Relaxed structures from a DFT study of a free-standing 0.19 nm thick (100) film of Ir (Fm-3m); 1 atomic layer

They can include metastable forms, forms that only their symmetry keeps from distorting, and reference structures, such as a clean host or a free molecule. Many lattices were held, and may come from another functional.

A film (1 Ir atom), relaxed in PBEsol:
1
Lattice="2.724 0 0 0 2.724 0 0 0 15" pbc="T T F"
Ir 0 0 7.5

A film (1 Ir atom), relaxed in r2SCAN:
1
Lattice="2.724 0 0 0 2.724 0 0 0 15" pbc="T T F"
Ir 0 0 7.5

A film (1 Ir atom, net moment 1.7 μB), relaxed in r2SCAN:
1
Lattice="2.724 0 0 0 2.724 0 0 0 15" pbc="T T F"
Ir 0 0 7.5
